Relaxed structures from a DFT study of one Bi atom on free-standing pristine monolayer 1T-TiS2

They can include metastable forms and reference structures, such as a clean host or a free molecule. Learned potentials proposed many of the starting structures, and made any amorphous part.

A slab (BiS32Ti16), relaxed in r2SCAN+rVV10:
49
Lattice="13.645 0 0 -6.8225 11.8169 0 0 0 17" pbc="T T F"
S 4.308 2.481 6.334
S 11.032 2.483 6.328
S 5.975 5.368 6.335
S 9.371 5.368 6.334
S 7.677 8.327 6.313
S -4.226 11.344 6.312
S 5.926 11.35 6.311
S -0.817 11.357 6.334
S 2.513 11.361 6.328
S 0.85 2.431 6.413
S 7.669 2.465 6.357
S -0.856 5.414 6.356
S 2.562 5.414 6.355
S -2.578 8.381 6.404
S 0.852 8.374 6.355
S 4.289 8.388 6.413
Ti 7.666 10.345 7.486
Ti 2.696 1.537 7.714
Ti 12.639 1.552 7.718
Ti 0.845 4.433 7.748
Ti 5.987 7.235 7.715
Ti 9.382 7.237 7.725
Ti 2.555 7.392 7.747
Ti -2.43 10.413 7.724
Ti 4.122 10.436 7.718
Ti 6.02 1.5 7.817
Ti 9.326 1.508 7.813
Ti -2.559 4.436 7.787
Ti 4.252 4.438 7.786
Ti 7.68 4.375 7.817
Ti -0.848 7.382 7.756
Ti 0.848 10.336 7.786
S 0.849 0.537 9.147
S 5.928 9.335 9.147
S 4.272 0.496 9.192
S 7.67 0.489 9.225
S 11.07 0.502 9.195
S -0.865 3.446 9.181
S 2.568 3.442 9.174
S 5.964 3.449 9.216
S 9.381 3.453 9.225
S -2.566 6.396 9.184
S 0.852 6.401 9.174
S 4.272 6.394 9.174
S 7.676 6.392 9.192
S -4.226 9.333 9.153
S -0.853 9.363 9.184
S 2.553 9.366 9.18
Bi 7.67 10.342 10.688

A slab (BiS32Ti16), relaxed in r2SCAN+rVV10:
49
Lattice="13.645 0 0 -6.8225 11.8169 0 0 0 17" pbc="T T F"
S 4.296 2.491 6.297
S 7.618 2.495 6.29
S -0.855 5.42 6.343
S 2.56 5.415 6.334
S 5.96 5.373 6.296
S 9.382 5.42 6.343
S 0.848 8.371 6.343
S -0.856 11.321 6.343
S 0.876 2.457 6.353
S 11.055 2.462 6.36
S 7.67 8.348 6.356
S -2.557 8.37 6.355
S 4.28 8.354 6.353
S -4.246 11.34 6.357
S 5.977 11.321 6.423
S 2.542 11.352 6.359
Ti -0.857 1.594 7.647
Ti 4.162 10.288 7.646
Ti 2.747 1.554 7.718
Ti 9.168 1.6 7.716
Ti 0.859 4.458 7.736
Ti 5.997 7.184 7.712
Ti -0.845 7.382 7.738
Ti 2.537 7.367 7.736
Ti -5.875 10.285 7.663
Ti 5.958 1.481 7.787
Ti 4.265 4.43 7.786
Ti 7.667 4.437 7.787
Ti 11.061 4.459 7.755
Ti -4.238 7.357 7.767
Ti -2.522 10.329 7.767
Ti 0.817 10.349 7.756
S 0.887 0.516 9.215
S 4.266 0.491 9.19
S 7.662 0.498 9.185
S 11.046 0.516 9.214
S -0.851 3.445 9.158
S 2.568 3.45 9.163
S 5.96 3.453 9.192
S 9.368 3.457 9.184
S -2.555 6.401 9.183
S 0.851 6.403 9.169
S 4.267 6.391 9.161
S 7.675 6.402 9.188
S 5.967 9.313 9.217
S -4.269 9.358 9.173
S -0.851 9.352 9.183
S 2.562 9.355 9.157
Bi 5.96 11.331 10.71

A slab (BiS32Ti16), relaxed in r2SCAN+rVV10:
49
Lattice="13.645 0 0 -6.8225 11.8169 0 0 0 17" pbc="T T F"
S 0.863 2.456 5.888
S 4.318 2.485 5.879
S 7.68 2.466 5.926
S 11.038 2.489 5.872
S -0.858 5.418 5.905
S 2.575 5.419 5.905
S 5.983 5.408 5.927
S 9.379 5.41 5.926
S 7.682 8.311 5.88
S -2.557 8.355 5.906
S 0.857 8.368 5.898
S 4.27 8.354 5.905
S -4.262 11.323 5.894
S -0.839 11.33 5.906
S 2.554 11.327 5.905
S 5.979 11.318 5.889
Ti 2.66 1.538 7.219
Ti 12.696 1.532 7.192
Ti 7.672 10.22 7.221
Ti 5.998 1.472 7.339
Ti 9.352 1.471 7.335
Ti 0.852 4.442 7.282
Ti -2.567 4.459 7.335
Ti 4.275 4.459 7.339
Ti -4.246 7.363 7.339
Ti -0.844 7.396 7.309
Ti 2.55 7.39 7.312
Ti 5.951 7.362 7.339
Ti -2.559 10.34 7.283
Ti 0.847 10.327 7.309
Ti 4.253 10.336 7.283
Ti 7.675 4.432 7.359
S 0.85 0.494 8.619
S 4.247 0.501 8.706
S 7.674 0.485 8.746
S 11.103 0.504 8.696
S -0.854 3.426 8.696
S 2.555 3.433 8.703
S 5.963 3.446 8.749
S 9.384 3.445 8.744
S -2.552 6.405 8.746
S 0.849 6.394 8.718
S 4.251 6.408 8.748
S 7.672 6.406 8.749
S -4.28 9.365 8.706
S -0.861 9.36 8.718
S 2.562 9.361 8.718
S 5.98 9.364 8.704
Bi 0.726 0.575 11.128

A slab (BiS32Ti16), relaxed in r2SCAN+rVV10:
49
Lattice="13.645 0 0 -6.8225 11.8169 0 0 0 17" pbc="T T F"
S 5.541 11.518 6.112
S 0.746 2.779 6.277
S 10.529 2.871 6.357
S 2.144 11.412 6.564
S -0.932 5.634 6.777
S 7.356 2.58 6.981
S 2.757 5.413 6.977
S 0.858 8.369 6.971
Ti 12.464 1.929 7.091
S 9.197 5.689 7.12
S 4.52 8.293 7.141
S 5.962 5.529 7.332
S -1.049 11.278 7.265
S -2.672 8.477 7.366
S 4.069 2.267 7.481
Ti 3.923 10.54 7.593
Ti 0.776 4.433 7.949
S 7.71 8.604 7.872
S -4.258 11.297 7.914
Ti 9.208 1.643 8.027
Ti 10.958 4.532 8.159
Ti -0.744 7.332 8.396
Ti 2.636 7.445 8.385
Ti 0.788 10.339 8.394
Bi -0.001 0.001 8.497
Ti 6.031 1.479 8.61
Ti 4.183 4.372 8.617
Ti 7.563 4.486 8.608
Ti -4.139 7.287 8.845
Ti -2.389 10.175 8.974
S 11.078 0.521 9.085
S -0.89 3.215 9.127
Ti 6.044 7.386 9.05
Ti 2.893 1.277 9.408
S 2.751 9.551 9.521
S 9.492 3.341 9.637
S 7.869 0.541 9.738
S 0.859 6.289 9.67
S 2.298 3.525 9.859
S -2.378 6.129 9.884
Ti -5.644 9.892 9.908
S 5.96 3.45 10.033
S 4.063 6.405 10.024
S -0.538 9.239 10.023
S 7.751 6.186 10.226
S 4.672 0.407 10.438
S -3.712 8.949 10.645
S 6.074 9.041 10.722
S 1.276 0.299 10.888

A slab (BiS32Ti16), relaxed in r2SCAN+rVV10:
49
Lattice="13.645 0 0 -6.8225 11.8169 0 0 0 17" pbc="T T F"
S 0.896 2.46 6.172
S 4.292 2.465 6.215
S 7.654 2.468 6.214
S 11.058 2.465 6.175
S -0.846 5.409 6.188
S 2.578 5.401 6.213
S 5.976 5.382 6.239
S 9.37 5.402 6.214
S 4.279 8.288 6.199
S 7.671 8.291 6.198
S -2.559 8.35 6.207
S 0.86 8.353 6.21
S -0.849 11.315 6.229
S 5.978 11.275 6.191
S -4.277 11.322 6.26
S 2.588 11.323 6.273
Ti -0.848 1.486 7.437
Ti 2.652 1.54 7.61
Ti 9.274 1.541 7.598
Ti 0.849 4.422 7.598
Ti 11.091 4.417 7.597
Ti -4.225 7.333 7.625
Ti 2.524 7.325 7.634
Ti -0.853 7.37 7.595
Ti 4.258 10.181 7.55
Ti 7.67 10.183 7.55
Ti -2.568 10.324 7.616
Ti 0.842 10.31 7.626
Ti 5.964 1.45 7.676
Ti 4.271 4.425 7.671
Ti 7.663 4.438 7.67
Ti 5.966 7.309 7.675
S 0.864 0.441 9.012
S 11.08 0.439 9.015
S 7.675 0.48 9.046
S -0.854 3.403 8.982
S 9.387 3.425 9.047
S -2.549 6.372 9.032
S 0.836 6.371 9.037
S -4.278 9.322 9.021
S -0.854 9.329 9.031
S 2.567 9.321 9.022
S 5.969 9.32 9.027
S 4.26 0.475 9.053
S 2.55 3.429 9.054
S 5.965 3.431 9.073
S 4.245 6.378 9.072
S 7.686 6.376 9.072
Bi 12.789 0.894 10.828

A slab (BiS32Ti16, net moment 1 μB), relaxed in r2SCAN+rVV10:
49
Lattice="13.645 0 0 -6.8225 11.8169 0 0 0 17" pbc="T T F"
S 4.699 10.591 6.25
Bi 6.755 11.777 6.854
S 4.253 8.091 7.642
S 2.309 11.458 7.64
S 7.651 2.501 7.801
S 11.206 2.478 7.793
S 2.565 5.356 7.848
S 5.99 5.381 7.803
S 9.392 5.425 7.784
S 0.851 8.372 7.791
S 7.748 8.471 7.795
S -0.904 11.365 7.847
S 0.902 2.496 7.918
S 4.274 2.471 7.9
S -0.792 5.435 7.851
S -2.514 8.418 7.853
S -4.21 11.355 7.919
Ti 4.3 10.363 8.57
Ti 9.4 1.507 9.138
Ti 6.005 7.385 9.143
Ti 7.702 4.447 9.23
Ti -2.565 4.498 9.206
Ti -4.21 7.347 9.208
Ti -0.835 7.399 9.203
Ti 2.607 7.434 9.188
Ti 0.918 10.353 9.185
Ti 6.004 1.507 9.284
Ti 4.308 4.438 9.285
Ti 0.931 4.557 9.33
Ti -2.413 10.35 9.333
Ti 2.594 1.498 9.379
Ti -0.832 1.712 9.421
Ti -5.758 10.243 9.422
S 11.14 0.337 10.308
S 5.86 9.486 10.305
S 2.705 9.444 10.402
S 7.763 0.511 10.615
S 9.41 3.44 10.6
S -2.524 6.424 10.642
S 7.682 6.434 10.602
S 4.32 6.474 10.617
S 0.862 0.502 10.669
S 4.335 0.511 10.728
S -0.852 3.542 10.75
S 2.606 3.505 10.727
S 6.016 3.477 10.679
S 0.902 6.469 10.67
S -0.77 9.369 10.672
S -4.183 9.313 10.75

A slab (BiS32Ti16), relaxed in r2SCAN+rVV10:
49
Lattice="13.645 0 0 -6.8225 11.8169 0 0 0 17" pbc="T T F"
Bi -5.97 10.912 6.174
S -0.867 5.443 7.928
S 2.574 5.441 7.929
S 0.854 8.388 7.927
S 4.268 8.388 7.944
S 2.557 11.345 7.946
S 0.85 2.499 7.974
S 4.251 2.498 7.98
S 7.673 2.489 7.97
S 11.096 2.496 7.98
S 5.982 5.448 7.963
S 9.367 5.447 7.966
S -2.567 8.395 7.952
S 7.673 8.416 8.016
S -0.857 11.34 7.955
S -4.261 11.38 7.987
S 5.955 11.38 7.988
Ti 0.85 4.509 9.326
Ti -0.845 7.382 9.328
Ti 2.548 7.391 9.331
Ti 0.855 10.368 9.322
Ti 5.979 1.509 9.375
Ti 9.384 1.498 9.385
Ti 4.294 4.493 9.368
Ti 7.671 4.454 9.403
Ti 11.043 4.486 9.375
Ti -4.27 7.403 9.402
Ti 5.969 7.399 9.4
Ti -2.454 10.28 9.406
Ti 4.166 10.28 9.386
Ti -0.852 1.635 9.451
Ti 2.559 1.638 9.451
Ti 7.669 10.334 9.562
S 4.231 0.496 10.729
S 11.095 0.497 10.74
S 0.84 0.544 10.81
S 7.668 0.504 10.772
S -0.853 3.529 10.803
S 2.539 3.53 10.802
S 5.959 3.467 10.791
S 9.378 3.469 10.793
S -2.551 6.418 10.785
S 0.842 6.437 10.762
S 4.241 6.418 10.787
S 7.665 6.412 10.81
S -0.835 9.35 10.786
S -4.239 9.353 10.826
S 2.528 9.356 10.784
S 5.923 9.359 10.824
